Relaxed structures from a DFT study of interstitial H in amorphous In-Zn oxide (In:Zn = 1:1)

They can include metastable forms and reference structures, such as a clean host or a free molecule. Learned potentials proposed many of the starting structures, and made any amorphous part.

A periodic cell (HIn36O90Zn36, charge +1), relaxed in r2SCAN:
163
Lattice="12.8171 0 0 0 12.8171 0 0 0 12.8171" pbc="T T T"
O 6.624 0.54 0.079
O 12.743 1.147 0.071
Zn 6.871 7.309 0.133
In 1.883 2.165 0.198
O 1.284 6.01 0.163
O 11.23 6.105 0.276
O 12.705 8.922 0.351
O 4.487 10.448 0.486
O 3.993 2.557 0.555
In 7.978 2.134 0.717
O 9.76 3.305 0.695
O 7.347 9.101 0.834
Zn 11.394 10.176 0.886
O 1.006 11.358 0.939
In 5.446 4.385 1.013
In 6.361 11.403 1
Zn 12.813 7.104 1.057
In 3.065 11.916 1.213
Zn 9.527 12.307 1.248
O 6.873 5.843 1.288
O 2.727 7.908 1.35
Zn 2.498 4.963 1.38
In 9.889 5.081 1.647
Zn 1.307 9.435 1.622
O 1.144 3.606 1.662
O 11.266 11.905 1.916
In 0.239 0.216 2.123
O 2.29 0.894 2.103
In 4.224 8.998 2.071
O 6.332 2.747 2.155
O 8.119 11.346 2.186
O 4.936 12.493 2.291
In 4.398 1.763 2.445
O 9.203 6.976 2.476
O 4.022 4.746 2.585
In 8.408 9.146 2.581
O 10.547 9.368 2.606
O 8.719 1.397 2.795
O 2.708 10.314 2.759
O 0.243 7.843 2.883
Zn 7.471 6.063 3.101
O 5.792 9.648 3.175
O 11.391 5.1 3.252
O 8.55 4.43 3.362
In 11.087 7.449 3.422
O 12.229 1.641 3.499
In 0.203 3.69 3.472
Zn 7.523 2.78 3.692
Zn 8.139 12.6 3.72
In 11.256 10.964 3.812
Zn 10.324 1.551 3.94
Zn 5.148 11.41 3.915
Zn 1.667 7.488 4.107
O 0.37 11.785 4.053
O 4.083 2.114 4.395
In 4.073 5.557 4.434
O 6.197 6.458 4.491
Zn 1.977 10.72 4.527
O 1.853 5.55 4.575
O 3.677 7.686 4.556
Zn 5.741 8.339 4.637
O 8.191 8.91 4.617
O 9.946 12.437 4.6
In 9.894 4.924 4.916
O 6.743 12.067 4.918
Zn 0.112 0.633 5.162
Zn 3.373 0.592 5.191
O 3.708 11.52 5.212
O 10.5 6.876 5.303
O 10.172 2.889 5.426
O 6.977 2.149 5.499
O 0.265 3.377 5.522
O 1.407 9.046 5.52
O 11.093 9.927 5.593
Zn 7.399 10.384 5.595
Zn 5.133 2.723 5.877
O 1.74 0.717 6.062
O 4.87 4.611 6.221
O 5.749 9.5 6.192
In 9.488 8.463 6.299
O 8.326 4.866 6.371
Zn 6.966 0.352 6.515
In 1.184 4.962 6.499
In 6.67 6.022 6.546
In 3.135 8.171 6.598
In 10.23 11.964 6.672
O 11.791 0.556 6.798
In 8.464 2.853 6.838
In 12.627 9.424 6.914
Zn 4.576 10.996 6.872
In 11.727 2.71 7.015
O 8.729 10.488 7.017
O 8.767 0.632 7.272
O 4.367 1.475 7.251
O 4.978 6.976 7.43
O 7.847 7.628 7.421
O 2.254 6.491 7.482
In 2.286 1.626 7.784
O 12.325 4.842 7.824
O 11.041 8.212 7.762
Zn 5.949 8.662 7.893
O 3.539 9.728 7.851
O 6.137 11.845 7.889
O 2.317 3.785 7.984
In 3.966 5.169 8.159
O 11.586 11.023 8.184
O 10.085 3.01 8.268
O 0.945 8.828 8.53
O 0.294 2.036 8.582
O 7.232 2.513 8.625
H 5.688 12.282 8.632
Zn 7.963 10.919 8.739
Zn 5.318 2.042 8.807
In 11.797 6.663 8.914
O 2.008 12.676 8.998
In 12.613 12.747 8.985
In 9.113 1.387 9.298
Zn 10.838 9.592 9.315
Zn 1.887 7.224 9.414
In 2.185 10.337 9.393
In 8.253 7.372 9.498
In 0.707 3.837 9.586
O 4.879 3.793 9.608
O 6.867 5.798 9.656
O 8.921 9.489 9.731
O 9.983 6.059 9.812
O 6.211 8.627 9.75
Zn 10.19 4.16 9.875
O 8.372 12.366 10.004
O 0.536 5.927 10.134
O 3.537 6.192 10.054
O 11.016 0.649 10.239
In 7.067 3.86 10.305
Zn 5.364 6.872 10.257
O 3.921 11.015 10.273
O 5.198 0.878 10.395
Zn 3.4 0.03 10.474
O 11.525 8.242 10.556
O 0.414 11.079 10.562
O 8.976 2.915 10.786
O 2.175 8.58 10.938
O 11.819 3.741 11.009
Zn 3.591 4.276 11.017
Zn 6.779 12.681 11.035
O 1.971 3.256 11.175
Zn 9.979 12.193 11.247
Zn 0.279 9.139 11.274
In 5.027 9.695 11.288
Zn 10.38 7.036 11.636
O 8.459 7.485 11.68
O 6.742 10.855 11.713
In 8.405 9.584 11.809
Zn 12.716 5.171 11.978
Zn 0.746 12.258 12.025
Zn 5.218 1.779 12.141
In 10.964 2.156 12.123
O 5.099 7.754 12.087
O 2.598 0.256 12.195
O 6.538 3.313 12.245
In 3.005 7.103 12.225
O 9.99 10.733 12.462
O 9.466 0.751 12.654
O 3.892 5.217 12.676

A periodic cell (HIn36O90Zn36, charge +1), relaxed in HSE06:
163
Lattice="12.8171 0 0 0 12.8171 0 0 0 12.8171" pbc="T T T"
O 6.646 0.572 0.075
O 12.741 1.158 0.072
O 1.296 6.018 0.141
Zn 6.902 7.309 0.109
In 1.878 2.17 0.215
O 11.232 6.096 0.259
O 12.701 8.927 0.354
O 4.521 10.521 0.447
O 3.984 2.557 0.577
In 7.982 2.158 0.736
O 9.752 3.326 0.692
O 7.355 9.108 0.839
Zn 11.39 10.178 0.895
O 1.013 11.367 0.931
In 5.44 4.408 1.047
Zn 12.812 7.097 1.038
In 6.38 11.468 0.978
In 3.062 11.937 1.206
Zn 9.539 12.309 1.237
O 6.824 5.888 1.315
O 2.748 7.947 1.296
Zn 2.501 4.967 1.382
Zn 1.334 9.438 1.582
O 1.158 3.606 1.687
In 9.905 5.085 1.659
In 4.272 9.036 1.934
O 11.271 11.912 1.916
In 0.233 0.223 2.113
O 2.283 0.888 2.099
O 6.317 2.763 2.165
O 8.112 11.356 2.164
O 4.943 12.497 2.282
In 4.409 1.755 2.443
O 9.218 6.972 2.464
O 4.018 4.818 2.611
In 8.412 9.149 2.575
O 10.554 9.379 2.605
O 2.745 10.314 2.708
O 8.705 1.414 2.799
O 0.223 7.797 2.872
Zn 7.445 6.087 3.119
O 5.742 9.578 3.194
O 11.382 5.07 3.258
O 8.538 4.457 3.357
In 11.07 7.458 3.418
O 12.229 1.651 3.482
In 0.207 3.696 3.489
Zn 7.52 2.8 3.7
Zn 8.148 12.595 3.711
In 11.247 10.981 3.805
Zn 10.324 1.568 3.938
Zn 5.17 11.38 3.887
O 0.359 11.802 4.024
Zn 1.623 7.443 4.113
O 4.095 2.075 4.384
In 4.029 5.547 4.487
O 6.158 6.492 4.519
Zn 1.974 10.739 4.452
O 1.788 5.502 4.582
O 8.311 8.943 4.594
O 9.951 12.454 4.589
Zn 5.504 8.327 4.683
O 3.564 7.634 4.759
In 9.876 4.93 4.909
O 6.765 12.018 4.907
Zn 3.361 0.576 5.19
Zn 0.12 0.653 5.151
O 3.714 11.501 5.182
O 10.514 6.867 5.289
O 10.164 2.907 5.43
O 6.973 2.143 5.507
O 0.283 3.31 5.532
O 1.307 9.11 5.454
O 11.076 9.979 5.593
Zn 7.417 10.316 5.599
Zn 5.12 2.716 5.875
O 1.741 0.665 6.078
O 4.806 4.593 6.209
O 5.796 9.456 6.212
O 8.283 4.846 6.321
In 9.524 8.46 6.297
Zn 6.998 0.332 6.481
In 1.192 4.898 6.512
In 6.712 6.096 6.545
In 2.813 8.252 6.7
In 10.222 11.979 6.655
O 11.784 0.551 6.787
In 8.449 2.864 6.841
Zn 4.622 10.972 6.799
In 12.594 9.506 6.901
In 11.711 2.696 7.011
O 8.755 10.503 7.023
O 8.777 0.649 7.267
O 4.352 1.491 7.275
O 7.985 7.572 7.43
O 2.263 6.428 7.503
O 5.109 6.833 7.633
O 11.12 8.211 7.734
In 2.28 1.601 7.779
O 12.318 4.815 7.79
O 3.706 9.654 7.89
O 6.139 11.848 7.859
O 2.31 3.752 8.012
Zn 5.622 8.697 7.976
In 3.975 5.126 8.166
O 11.603 11.024 8.187
O 10.078 3.017 8.258
O 1.163 8.867 8.299
O 0.293 2.016 8.573
O 7.24 2.534 8.641
H 5.68 12.297 8.58
Zn 7.977 10.922 8.734
Zn 5.327 2.054 8.819
In 11.757 6.606 8.867
O 2.009 12.661 8.999
In 12.617 12.74 8.98
In 9.125 1.4 9.286
Zn 10.825 9.567 9.298
Zn 1.868 7.154 9.434
In 2.224 10.319 9.416
In 8.221 7.402 9.502
In 0.701 3.795 9.594
O 4.892 3.799 9.632
O 8.93 9.507 9.748
O 9.976 6.058 9.799
O 6.223 8.636 9.766
Zn 10.184 4.155 9.885
O 6.927 5.813 9.877
O 8.367 12.395 9.987
O 0.494 5.887 10.091
O 3.525 6.173 10.088
O 11.024 0.64 10.22
Zn 5.358 6.857 10.249
In 7.076 3.851 10.34
O 3.93 10.994 10.298
O 5.19 0.891 10.412
Zn 3.41 0.018 10.482
O 11.569 8.22 10.501
O 0.453 11.057 10.552
O 8.981 2.902 10.784
O 2.132 8.544 10.883
O 11.819 3.721 11.009
Zn 3.582 4.275 11.035
Zn 6.782 12.708 11.024
O 1.954 3.265 11.198
Zn 9.954 12.224 11.243
Zn 0.269 9.142 11.287
In 5.093 9.71 11.289
Zn 10.398 7.031 11.602
O 8.499 7.531 11.686
O 6.781 10.881 11.72
In 8.428 9.603 11.827
Zn 12.721 5.169 11.965
Zn 0.76 12.261 12.019
In 10.961 2.165 12.137
O 5.086 7.792 12.106
O 2.598 0.268 12.197
Zn 5.229 1.806 12.159
In 3.015 7.095 12.203
O 6.547 3.327 12.28
O 10.006 10.752 12.452
O 9.473 0.774 12.663
O 3.901 5.218 12.693

A periodic cell (HIn36O90Zn36, charge +1), relaxed in r2SCAN:
163
Lattice="12.8171 0 0 0 12.8171 0 0 0 12.8171" pbc="T T T"
O 12.737 1.15 0.076
Zn 6.871 7.33 0.128
O 6.718 0.486 0.169
In 1.907 2.143 0.21
O 1.254 6.012 0.195
O 11.219 6.162 0.261
O 12.697 8.938 0.318
O 4.049 2.478 0.54
O 4.392 10.338 0.565
O 9.839 3.348 0.731
In 8.053 2.229 0.82
O 7.307 9.162 0.792
Zn 11.348 10.178 0.823
In 5.439 4.359 1.013
In 6.297 11.231 1.033
O 0.977 11.352 0.962
Zn 12.783 7.131 1.093
In 3.045 11.876 1.247
Zn 9.504 12.279 1.242
O 6.847 5.853 1.274
Zn 2.481 4.951 1.397
O 2.67 7.902 1.389
Zn 1.263 9.445 1.644
O 1.166 3.572 1.684
In 9.967 5.138 1.683
O 11.254 11.911 1.914
In 0.226 0.217 2.136
O 2.288 0.876 2.108
O 6.349 2.729 2.174
O 8.091 11.35 2.201
In 4.115 8.926 2.31
O 4.944 12.457 2.281
In 4.393 1.728 2.453
O 9.218 7 2.542
In 8.418 9.154 2.534
O 10.519 9.397 2.524
O 4.023 4.721 2.586
O 2.642 10.332 2.826
O 8.732 1.405 2.851
O 0.204 7.875 2.904
Zn 7.487 6.04 3.077
O 5.797 9.683 3.16
O 8.545 4.399 3.33
O 11.416 5.077 3.285
O 12.24 1.648 3.517
In 0.217 3.694 3.493
In 11.077 7.615 3.6
Zn 8.142 12.593 3.736
Zn 7.499 2.765 3.753
In 11.27 10.933 3.806
Zn 10.344 1.546 3.954
Zn 5.17 11.428 3.962
Zn 1.643 7.505 4.109
O 0.353 11.792 4.105
O 4.118 2.07 4.401
In 4.088 5.604 4.403
O 3.684 7.733 4.425
O 6.218 6.465 4.478
O 1.865 5.575 4.578
Zn 6.051 8.387 4.626
O 8.159 8.916 4.599
Zn 1.996 10.783 4.608
O 9.978 12.391 4.624
In 9.881 4.866 4.89
O 6.765 12.089 4.962
Zn 0.138 0.672 5.17
Zn 3.469 0.566 5.295
O 11.247 9.45 5.279
O 3.774 11.49 5.312
O 10.445 6.774 5.361
O 6.965 2.127 5.549
O 10.17 2.854 5.459
O 1.481 9.053 5.541
O 0.276 3.396 5.555
Zn 7.448 10.433 5.658
Zn 5.136 2.763 5.865
O 1.771 0.715 6.054
O 4.855 4.642 6.2
O 5.802 9.485 6.214
In 9.499 8.411 6.304
O 8.295 4.828 6.35
In 1.194 5.002 6.508
In 6.675 6.019 6.539
In 3.254 8.207 6.526
Zn 6.885 0.326 6.64
In 10.234 12.107 6.705
O 11.824 0.619 6.819
In 8.457 2.838 6.873
In 12.655 9.365 6.87
O 8.908 10.471 6.937
Zn 4.719 11.045 7.015
In 11.725 2.764 7.063
O 4.349 1.503 7.229
O 8.742 0.642 7.32
O 2.29 6.55 7.443
O 5.002 6.991 7.42
O 7.857 7.619 7.431
In 2.265 1.661 7.769
O 11.067 8.206 7.763
O 12.344 4.858 7.859
Zn 5.957 8.679 7.943
O 3.601 9.719 7.864
O 2.317 3.817 7.992
O 6.244 11.816 8.017
O 11.63 11.009 8.055
In 3.967 5.197 8.153
O 10.065 2.995 8.309
O 0.303 2.052 8.621
O 0.95 8.872 8.57
Zn 8.036 10.957 8.628
O 7.211 2.514 8.659
Zn 5.294 2.04 8.801
In 11.813 6.68 8.952
O 1.996 12.673 8.961
In 12.6 12.75 8.986
Zn 10.858 9.61 9.267
In 2.235 10.396 9.343
In 9.023 1.376 9.371
Zn 1.932 7.281 9.391
In 8.257 7.372 9.508
O 4.888 3.815 9.598
In 0.728 3.861 9.615
O 6.881 5.799 9.695
O 8.929 9.512 9.662
O 9.995 6.083 9.842
O 6.19 8.621 9.806
Zn 10.184 4.176 9.888
Zn 6.076 12.083 10.037
O 8.241 12.356 10.04
O 3.527 6.198 10.054
O 10.971 0.611 10.236
O 0.577 5.969 10.152
O 4.032 11.101 10.232
In 7.059 3.86 10.333
Zn 5.362 6.857 10.281
O 5.075 0.92 10.395
Zn 3.279 0.097 10.477
O 11.548 8.291 10.546
O 0.432 11.104 10.54
O 8.983 2.941 10.823
O 11.829 3.76 11.013
Zn 3.595 4.262 11.006
O 2.296 8.659 10.962
O 2.002 3.203 11.165
Zn 0.335 9.164 11.249
Zn 9.848 12.216 11.247
In 4.844 9.621 11.368
O 6.549 10.911 11.644
Zn 10.372 7.144 11.651
O 8.452 7.574 11.677
In 8.257 9.681 11.687
Zn 12.68 5.218 11.978
Zn 0.701 12.248 12.05
Zn 5.303 1.709 12.122
In 10.97 2.162 12.124
O 5.074 7.687 12.113
O 2.56 0.211 12.223
H 7.236 0.193 12.217
O 6.572 3.271 12.28
In 2.98 7.083 12.27
O 9.879 10.748 12.464
O 9.439 0.791 12.693
O 3.859 5.173 12.686

A periodic cell (HIn36O90Zn36, charge +1), relaxed in HSE06:
163
Lattice="12.8171 0 0 0 12.8171 0 0 0 12.8171" pbc="T T T"
O 12.733 1.159 0.086
Zn 6.875 7.344 0.123
O 6.732 0.494 0.162
In 1.904 2.144 0.214
O 1.265 6.016 0.208
O 11.223 6.151 0.257
O 12.679 8.944 0.33
O 4.043 2.477 0.549
O 4.413 10.374 0.543
O 9.821 3.366 0.721
In 8.051 2.245 0.823
O 7.315 9.179 0.794
Zn 11.318 10.168 0.833
In 5.436 4.372 1.023
In 6.311 11.255 1.013
O 0.994 11.359 0.952
Zn 12.781 7.13 1.095
In 3.049 11.893 1.231
Zn 9.519 12.29 1.246
O 6.813 5.879 1.282
Zn 2.487 4.946 1.411
O 2.683 7.93 1.381
Zn 1.272 9.453 1.619
O 1.18 3.559 1.708
In 9.982 5.138 1.69
O 11.265 11.902 1.924
In 0.234 0.2 2.13
O 2.284 0.868 2.098
O 6.354 2.737 2.161
In 4.128 8.973 2.248
O 8.085 11.36 2.188
O 4.949 12.458 2.264
In 4.407 1.72 2.44
O 9.238 6.999 2.523
In 8.395 9.167 2.545
O 10.49 9.416 2.539
O 4.035 4.754 2.601
O 2.655 10.344 2.803
O 8.731 1.407 2.853
O 0.18 7.845 2.917
Zn 7.492 6.051 3.07
O 5.786 9.674 3.157
O 8.542 4.41 3.331
O 11.399 5.012 3.282
O 12.234 1.612 3.514
In 0.175 3.637 3.479
In 11.053 7.647 3.603
Zn 7.5 2.771 3.75
Zn 8.149 12.588 3.732
In 11.27 10.933 3.812
Zn 10.338 1.539 3.972
Zn 5.182 11.436 3.955
Zn 1.634 7.513 4.13
O 0.356 11.768 4.104
O 4.179 2.03 4.383
In 4.091 5.623 4.419
O 6.222 6.468 4.482
O 3.717 7.751 4.484
O 1.909 5.619 4.638
Zn 5.935 8.38 4.638
O 8.166 8.903 4.591
Zn 2.017 10.761 4.594
O 9.987 12.379 4.632
In 9.874 4.861 4.884
O 6.783 12.074 4.962
Zn 0.136 0.629 5.175
Zn 3.466 0.574 5.308
O 10.421 6.772 5.333
O 11.249 9.443 5.271
O 3.781 11.5 5.307
O 10.164 2.86 5.464
O 0.246 3.434 5.538
O 1.472 9.052 5.545
O 6.979 2.132 5.559
Zn 7.455 10.404 5.649
Zn 5.138 2.76 5.865
O 1.77 0.801 6.029
O 4.851 4.641 6.198
O 5.822 9.483 6.231
O 8.286 4.824 6.342
In 9.492 8.396 6.3
In 1.197 4.994 6.516
In 6.677 6.019 6.519
Zn 6.914 0.315 6.633
In 3.213 8.187 6.558
In 10.235 12.107 6.708
O 11.82 0.617 6.817
In 8.457 2.847 6.878
In 12.643 9.36 6.863
O 8.924 10.467 6.931
Zn 4.725 11.024 7.01
In 11.729 2.761 7.052
O 4.331 1.527 7.244
O 8.76 0.643 7.325
O 5.011 6.957 7.429
O 7.869 7.594 7.443
O 2.288 6.534 7.471
O 11.074 8.185 7.742
In 2.255 1.665 7.774
O 12.346 4.856 7.854
Zn 5.941 8.645 7.946
O 3.6 9.703 7.862
O 2.308 3.815 8.002
O 11.633 11.008 8.041
O 6.253 11.813 8.02
In 3.964 5.185 8.155
O 10.072 2.996 8.294
O 0.959 8.877 8.535
O 0.297 2.052 8.613
Zn 8.049 10.958 8.619
O 7.217 2.518 8.662
Zn 5.293 2.049 8.811
In 11.795 6.663 8.943
O 1.981 12.674 8.948
In 12.599 12.744 8.981
Zn 10.851 9.588 9.244
In 2.224 10.367 9.345
In 9.04 1.389 9.361
Zn 1.913 7.256 9.407
In 8.246 7.37 9.52
In 0.715 3.848 9.616
O 4.89 3.821 9.603
O 8.926 9.513 9.665
O 6.898 5.8 9.781
O 9.987 6.08 9.834
O 6.189 8.612 9.809
Zn 10.192 4.168 9.889
Zn 6.122 12.124 10.033
O 8.25 12.378 10.027
O 0.548 5.947 10.143
O 3.53 6.184 10.056
O 10.978 0.607 10.221
O 3.99 11.065 10.246
In 7.059 3.852 10.339
Zn 5.355 6.85 10.297
O 5.067 0.914 10.401
Zn 3.28 0.068 10.47
O 11.547 8.278 10.528
O 0.439 11.104 10.535
O 8.977 2.941 10.807
O 11.828 3.746 11.023
Zn 3.579 4.277 11.009
O 2.25 8.614 10.958
O 1.978 3.228 11.185
Zn 9.839 12.243 11.249
Zn 0.316 9.159 11.255
In 4.885 9.634 11.355
Zn 10.374 7.13 11.642
O 6.573 10.918 11.633
O 8.462 7.596 11.679
In 8.274 9.687 11.689
Zn 12.695 5.219 11.978
Zn 0.712 12.255 12.044
Zn 5.307 1.719 12.126
In 10.973 2.173 12.143
O 5.059 7.717 12.119
O 2.562 0.227 12.218
H 7.258 0.213 12.218
O 6.571 3.276 12.284
In 2.981 7.085 12.278
O 9.876 10.764 12.456
O 9.448 0.812 12.703
O 3.866 5.183 12.694

A periodic cell (HIn36O90Zn36, charge -1), relaxed in r2SCAN:
163
Lattice="12.8171 0 0 0 12.8171 0 0 0 12.8171" pbc="T T T"
O 6.717 0.509 0.145
O 12.766 1.165 0.086
Zn 6.825 7.364 0.133
In 1.915 2.17 0.223
O 1.29 6.04 0.22
O 11.243 6.123 0.232
O 12.726 8.945 0.317
O 4.452 10.434 0.498
O 4.037 2.555 0.569
In 8.04 2.141 0.742
O 9.805 3.329 0.705
O 7.349 9.141 0.835
Zn 11.404 10.193 0.858
In 5.48 4.408 1.025
In 6.356 11.348 1.033
O 1.007 11.377 0.96
Zn 12.768 7.13 1.063
In 3.072 11.915 1.23
O 6.839 5.925 1.327
O 2.713 7.936 1.349
Zn 9.549 12.322 1.27
Zn 2.524 4.971 1.368
Zn 1.307 9.445 1.62
O 1.187 3.603 1.686
In 9.962 5.122 1.653
O 11.299 11.922 1.951
In 0.257 0.251 2.148
O 2.307 0.897 2.113
In 4.195 8.985 2.142
O 6.39 2.76 2.166
O 8.151 11.34 2.189
O 4.939 12.471 2.312
In 4.457 1.747 2.448
O 9.239 7.012 2.508
O 10.563 9.387 2.54
O 4.042 4.736 2.569
In 8.448 9.155 2.566
O 8.78 1.353 2.804
O 2.695 10.331 2.799
O 0.246 7.856 2.89
Zn 7.555 6.038 3.116
O 11.446 5.153 3.196
O 5.774 9.702 3.16
O 8.633 4.407 3.349
In 0.266 3.76 3.494
O 12.293 1.671 3.55
In 11.106 7.55 3.558
Zn 7.59 2.766 3.71
Zn 8.143 12.575 3.734
In 11.303 10.921 3.826
Zn 10.387 1.492 3.948
Zn 5.102 11.431 3.993
Zn 1.68 7.425 4.074
O 0.4 11.787 4.154
O 4.145 2.1 4.373
In 4.1 5.526 4.423
O 3.656 7.631 4.442
O 6.23 6.421 4.478
O 1.862 5.45 4.557
Zn 6.021 8.339 4.56
O 8.108 8.917 4.61
Zn 2.013 10.69 4.587
O 9.976 12.354 4.614
In 10.041 4.794 4.915
O 6.746 12.055 4.897
Zn 0.2 0.598 5.237
Zn 3.324 0.667 5.288
O 10.437 6.766 5.329
O 11.233 9.45 5.288
O 3.665 11.598 5.329
O 10.101 2.755 5.441
O 6.988 2.105 5.481
O 12.59 3.828 5.5
O 1.47 9.012 5.535
Zn 7.317 10.415 5.755
O 1.721 1.469 5.903
Zn 5.159 2.702 5.869
O 5.646 9.413 6.126
O 4.886 4.584 6.207
O 8.347 4.826 6.329
In 9.465 8.397 6.276
In 1.161 4.971 6.536
In 6.695 5.982 6.536
In 3.265 8.165 6.502
Zn 6.832 0.323 6.582
In 10.14 12.047 6.699
O 11.776 0.561 6.776
In 8.433 2.826 6.841
In 12.619 9.348 6.869
O 8.832 10.414 6.965
Zn 4.62 11.054 7.023
In 11.729 2.697 7.059
O 4.427 1.394 7.189
O 8.717 0.638 7.306
O 2.275 6.527 7.423
O 4.998 6.919 7.416
O 7.822 7.609 7.416
O 11.016 8.161 7.752
O 6.265 11.715 7.786
In 2.303 1.496 7.886
Zn 5.859 8.672 7.888
O 3.616 9.631 7.891
O 2.292 3.796 7.974
O 12.345 4.831 7.968
O 11.496 10.945 8.035
In 3.955 5.14 8.145
O 1.639 12.211 8.205
O 10.069 3.003 8.275
O 0.292 1.998 8.621
O 7.211 2.516 8.624
O 0.869 8.808 8.559
Zn 7.821 10.927 8.678
Zn 5.311 1.925 8.811
In 12.533 12.663 8.889
In 11.819 6.69 8.979
Zn 10.74 9.569 9.233
In 2.123 10.402 9.238
In 9.085 1.383 9.325
Zn 1.925 7.259 9.375
In 8.219 7.375 9.494
H 2.951 1.438 9.645
O 4.859 3.746 9.602
In 0.72 3.835 9.587
O 6.848 5.796 9.695
O 6.136 8.646 9.742
O 8.836 9.504 9.682
O 9.968 6.078 9.825
Zn 10.183 4.172 9.868
O 3.536 6.181 10.032
O 8.436 12.32 10.015
O 11.021 0.636 10.195
O 0.579 5.979 10.176
In 7.023 3.837 10.302
Zn 5.341 6.888 10.265
O 3.767 11.117 10.279
Zn 3.549 0.162 10.521
O 5.379 0.94 10.5
O 0.383 11.141 10.547
O 11.48 8.308 10.554
O 8.964 2.924 10.789
O 2.206 8.606 10.924
O 11.812 3.763 11.004
Zn 3.589 4.278 11.011
Zn 6.853 12.652 11.043
Zn 0.294 9.173 11.218
In 4.906 9.749 11.241
Zn 10.031 12.189 11.246
O 1.879 3.436 11.315
Zn 10.357 7.067 11.632
O 8.431 7.523 11.676
O 6.667 10.842 11.708
In 8.364 9.623 11.768
Zn 12.797 5.155 11.975
Zn 0.771 12.27 12.025
In 11 2.179 12.122
O 5.066 7.803 12.074
O 2.615 0.265 12.212
Zn 5.327 1.78 12.229
In 2.987 7.12 12.225
O 6.595 3.35 12.29
O 9.971 10.736 12.465
O 9.537 0.76 12.662
O 3.92 5.237 12.668

A periodic cell (HIn36O90Zn36, charge -1), relaxed in HSE06:
163
Lattice="12.8171 0 0 0 12.8171 0 0 0 12.8171" pbc="T T T"
O 6.743 0.541 0.12
O 12.76 1.173 0.093
Zn 6.843 7.381 0.117
In 1.904 2.173 0.224
O 1.293 6.041 0.23
O 11.245 6.114 0.234
O 12.709 8.946 0.337
O 4.482 10.507 0.457
O 4.022 2.555 0.578
In 8.043 2.167 0.739
O 9.794 3.351 0.698
O 7.36 9.158 0.825
Zn 11.364 10.172 0.864
O 1.027 11.383 0.944
In 5.47 4.425 1.04
In 6.376 11.416 0.992
Zn 12.767 7.125 1.077
In 3.074 11.947 1.214
O 6.783 5.967 1.333
O 2.731 7.965 1.338
Zn 9.564 12.328 1.264
Zn 2.517 4.963 1.39
Zn 1.325 9.458 1.587
O 1.183 3.591 1.706
In 9.977 5.123 1.668
O 11.306 11.906 1.949
In 4.232 9.053 2.014
In 0.259 0.223 2.135
O 2.293 0.898 2.101
O 6.376 2.762 2.145
O 8.135 11.361 2.166
O 4.947 12.487 2.287
In 4.448 1.754 2.442
O 9.263 7 2.506
O 10.519 9.411 2.548
O 4.042 4.758 2.595
In 8.406 9.172 2.574
O 8.773 1.371 2.812
O 2.725 10.344 2.758
O 0.208 7.816 2.913
Zn 7.529 6.077 3.101
O 11.405 5.039 3.237
O 5.763 9.661 3.153
O 8.574 4.423 3.324
O 12.268 1.615 3.529
In 0.193 3.666 3.475
In 11.072 7.615 3.589
Zn 7.557 2.767 3.701
Zn 8.152 12.578 3.724
In 11.298 10.927 3.827
Zn 10.369 1.502 3.973
Zn 5.136 11.425 3.958
Zn 1.662 7.452 4.117
O 0.397 11.764 4.138
O 4.195 2.062 4.368
In 4.084 5.544 4.449
O 6.214 6.437 4.484
O 1.896 5.53 4.622
O 3.686 7.654 4.563
Zn 5.757 8.322 4.588
O 8.169 8.908 4.597
Zn 2.041 10.692 4.554
O 9.983 12.35 4.618
In 9.932 4.827 4.885
O 6.77 12.036 4.892
Zn 0.212 0.582 5.234
Zn 3.401 0.642 5.325
O 10.418 6.76 5.32
O 11.248 9.428 5.261
O 3.707 11.563 5.303
O 10.125 2.814 5.443
O 7.005 2.109 5.49
O 12.799 3.641 5.508
O 1.459 9.029 5.531
Zn 7.36 10.366 5.69
O 1.767 1.338 5.929
Zn 5.17 2.717 5.872
O 4.869 4.595 6.212
O 5.714 9.422 6.159
O 8.294 4.818 6.317
In 9.461 8.389 6.281
In 1.196 4.936 6.536
In 6.679 6.016 6.52
Zn 6.86 0.304 6.575
In 3.163 8.149 6.584
In 10.144 12.056 6.698
O 11.771 0.567 6.767
In 8.438 2.834 6.846
In 12.61 9.355 6.857
In 11.733 2.705 7.049
O 8.852 10.421 6.951
Zn 4.666 11.03 6.991
O 4.431 1.416 7.192
O 8.739 0.653 7.301
O 7.855 7.576 7.433
O 2.265 6.493 7.476
O 5.002 6.895 7.458
O 11.039 8.147 7.728
O 6.264 11.743 7.813
In 2.304 1.49 7.893
O 12.347 4.824 7.915
Zn 5.792 8.666 7.919
O 3.655 9.621 7.903
O 2.301 3.787 8
O 11.506 10.94 8.011
In 3.958 5.129 8.165
O 10.074 3.01 8.263
O 1.643 12.213 8.265
O 0.93 8.819 8.488
O 0.291 1.998 8.607
O 7.22 2.528 8.628
Zn 7.839 10.942 8.655
Zn 5.313 1.933 8.82
In 11.792 6.652 8.945
In 12.531 12.66 8.877
Zn 10.742 9.548 9.212
In 2.123 10.392 9.242
In 9.101 1.398 9.315
Zn 1.894 7.231 9.407
In 8.209 7.377 9.504
H 2.964 1.454 9.631
In 0.712 3.814 9.581
O 4.868 3.757 9.615
O 8.84 9.508 9.677
O 6.866 5.807 9.798
O 9.963 6.072 9.814
O 6.142 8.638 9.763
Zn 10.182 4.162 9.878
O 8.441 12.349 10.001
O 0.538 5.941 10.149
O 3.534 6.172 10.055
O 11.026 0.631 10.168
In 7.022 3.836 10.309
Zn 5.333 6.884 10.295
O 3.742 11.087 10.308
Zn 3.546 0.144 10.518
O 5.359 0.947 10.512
O 11.496 8.284 10.522
O 0.374 11.125 10.552
O 8.952 2.923 10.779
O 2.161 8.563 10.93
O 11.811 3.746 11.007
Zn 3.575 4.285 11.022
Zn 6.85 12.674 11.011
Zn 0.276 9.173 11.234
In 4.946 9.762 11.226
Zn 10.017 12.22 11.243
O 1.866 3.433 11.316
Zn 10.371 7.059 11.617
O 8.454 7.552 11.674
O 6.69 10.861 11.694
In 8.375 9.638 11.758
Zn 12.801 5.16 11.969
Zn 0.778 12.272 12.013
In 11.007 2.192 12.147
O 5.046 7.842 12.098
O 2.608 0.283 12.205
Zn 5.337 1.806 12.235
In 2.982 7.116 12.234
O 6.594 3.374 12.299
O 9.967 10.751 12.449
O 9.553 0.785 12.672
O 3.916 5.242 12.684
